Relaxed crystal structures

Pd2CuGa (I4/mmm), relaxed in r2SCAN:
{"group": "I4/mmm", "cell": {"a": 4.377, "c": 5.723}, "sites": [["Pd", "4d", 0, 0.5, 0.25], ["Cu", "2a", 0, 0, 0], ["Ga", "2b", 0, 0, 0.5]]}

Pd2CuIn (Pmmn), relaxed in r2SCAN:
{"group": "Pmmn", "origin": 1, "cell": {"a": 5.831, "b": 4.554, "c": 4.596}, "sites": [["In", "2a", 0, 0, 0.2112], ["Cu", "2b", 0, 0.5, 0.78], ["Pd", "4f", 0.2502, 0, 0.7137]]}

Pd2CuSi (Cmcm), relaxed in r2SCAN:
{"group": "Cmcm", "cell": {"a": 2.883, "b": 10.259, "c": 7.294}, "sites": [["Cu", "4c", 0, 0.0407, 0.25], ["Si", "4c", 0, 0.739, 0.25], ["Pd", "8f", 0, 0.368, 0.0473]]}

Ti2CuSi (Cmcm), relaxed in r2SCAN:
{"group": "Cmcm", "cell": {"a": 2.769, "b": 10.557, "c": 7.944}, "sites": [["Cu", "4c", 0, 0.0436, 0.25], ["Si", "4c", 0, 0.7304, 0.25], ["Ti", "8f", 0, 0.3698, 0.0526]]}

Rh2CuSi (P4/mmm), relaxed in r2SCAN:
{"group": "P4/mmm", "cell": {"a": 2.876, "c": 6.095}, "sites": [["Si", "1a", 0, 0, 0], ["Cu", "1b", 0, 0, 0.5], ["Rh", "2h", 0.5, 0.5, 0.2278]]}

Rh2CuSi (Pnma), relaxed in r2SCAN:
{"group": "Pnma", "cell": {"a": 5.514, "b": 7.171, "c": 5.299}, "sites": [["Rh", "8d", 0.1825, 0.0276, 0.3105], ["Cu", "4c", -0.0058, 0.25, 0.9538], ["Si", "4c", 0.923, 0.25, 0.4773]]}
